Relaxed structures: KTa0.5Sb0.5O3/PbHf0.5Ti0.5O3 on La0.5Y0.5ScO3(001)

Each layer is strained to the substrate's lattice, and an alloy is one ordered cell. In a superlattice, the layers' middles were held while the interfaces relaxed.

Bulk KTa0.5Sb0.5O3, strained in its (001) plane, started from a⁻a⁻c⁻ tilts (KTa0.5Sb0.5O3), relaxed in r2SCAN:
{"group": "I4/mmm", "cell": {"a": 5.653, "c": 7.93}, "sites": [["K", "4d", 0, 0.5, 0.25], ["O", "4e", 0, 0, 0.25], ["O", "8h", 0.2498, 0.2498, 0], ["Sb", "2b", 0, 0, 0.5], ["Ta", "2a", 0, 0, 0]]}

A superlattice of the two layers (6 Hf, 11 K, 72 O, 13 Pb, 5 Sb, 6 Ta and 7 Ti atoms), relaxed in r2SCAN:
120
Lattice="5.653 0 0 0 5.653 0 -0.0064 -0.1766 48.1689" pbc="T T T"
Ta 5.648 0.104 0.011
Ti 2.842 2.968 0.05
K 2.822 0.036 1.966
O 2.816 2.843 1.967
K 0.002 2.854 1.96
O 0.003 5.641 1.975
O 1.41 1.421 3.948
O 4.238 1.421 3.942
Ta 2.824 2.837 3.945
Sb 5.651 0.007 3.965
O 1.412 4.247 3.957
O 4.237 4.247 3.954
K 2.825 0.005 5.943
O 5.65 0.005 5.944
K -0.001 2.829 5.943
O 2.826 2.828 5.947
Ta 0 0 7.93
O 1.412 1.412 7.929
O 4.241 1.412 7.93
Sb 2.826 2.826 7.93
O 1.412 4.241 7.929
O 4.241 4.241 7.93
O 0 0 9.912
K 2.826 0 9.912
K 0 2.826 9.912
O 2.826 2.827 9.912
Sb 0 0 11.894
O 1.414 1.414 11.894
O 4.238 1.415 11.894
Ta 2.826 2.826 11.894
O 1.414 4.238 11.894
O 4.238 4.239 11.894
O 0 0 13.877
K 2.826 0 13.877
K 0 2.827 13.877
O 2.826 2.826 13.877
Ta 0.001 -0.003 15.849
O 1.412 1.408 15.855
O 4.243 1.408 15.858
Sb 2.827 2.823 15.858
O 1.411 4.239 15.851
O 4.244 4.239 15.854
O 0.008 -0.009 17.839
K 2.829 -0.019 17.829
K 0.003 2.824 17.832
O 2.823 2.828 17.831
Sb 0.002 -0.016 19.807
O 1.417 1.41 19.817
O 4.242 1.408 19.803
Ta 2.834 2.776 19.833
O 1.433 4.249 19.85
O 4.231 4.244 19.83
O 5.644 0.011 21.761
O 2.851 2.866 21.79
K 0.005 2.792 21.864
Pb 2.816 5.399 21.964
Hf 0.001 -0.05 23.838
O 1.495 1.439 23.848
O 1.499 4.239 23.784
O 4.131 4.292 23.825
O 4.265 1.523 23.939
Ti 2.814 2.732 23.85
O 2.816 2.941 25.819
Pb 2.803 5.42 25.82
O 0.065 0.02 25.917
Pb 5.567 2.594 25.868
O 4.479 1.575 27.783
Ti 5.643 -0.083 27.895
O 1.521 1.204 27.943
Hf 2.807 2.752 27.902
O 4.087 4.458 27.882
O 1.229 4.131 28.001
Pb 2.833 -0.081 29.902
O 5.504 0.096 29.871
Pb 5.598 2.67 29.92
O 2.979 2.696 29.973
O 1.631 4.312 31.784
Hf -0.003 -0.068 31.946
O 1.261 1.575 31.925
Ti 2.824 2.759 31.946
O 4.387 3.942 31.966
O 4.016 1.205 32.107
O 2.677 2.877 33.923
Pb 2.797 -0.117 33.992
Pb 0.023 2.781 33.955
O 0.143 5.439 34.024
O 4.457 1.458 35.84
Ti -0.004 -0.095 36.002
O 1.559 1.089 36.022
Hf 2.823 2.731 36.002
O 4.086 4.374 35.981
O 1.189 4.004 36.163
Pb 2.849 -0.073 38.011
O 5.502 0.024 37.979
Pb 5.622 2.682 38.048
O 2.969 2.586 38.08
O 1.268 1.483 40.007
O 1.599 4.205 39.954
Hf 0 -0.101 40.055
Ti 2.828 2.727 40.06
O 4.38 3.864 40.092
O 3.989 1.1 40.182
O 2.687 2.629 42.049
Pb 2.863 0.048 42.113
Pb 0.069 2.858 42.12
O 0.082 5.402 42.147
Ti 0.01 -0.093 44.108
O 4.346 1.267 44.052
Hf 2.839 2.743 44.143
O 4.192 4.201 44.101
O 1.502 1.053 44.165
O 1.201 3.942 44.194
Pb 2.831 0.088 46.202
O 2.813 2.538 46.209
Pb 0.063 2.905 46.171
O 5.61 5.415 46.169
O 1.408 1.19 48.113
O 4.214 1.197 48.132
O 1.388 4.014 48.081
O 4.222 4.026 48.123
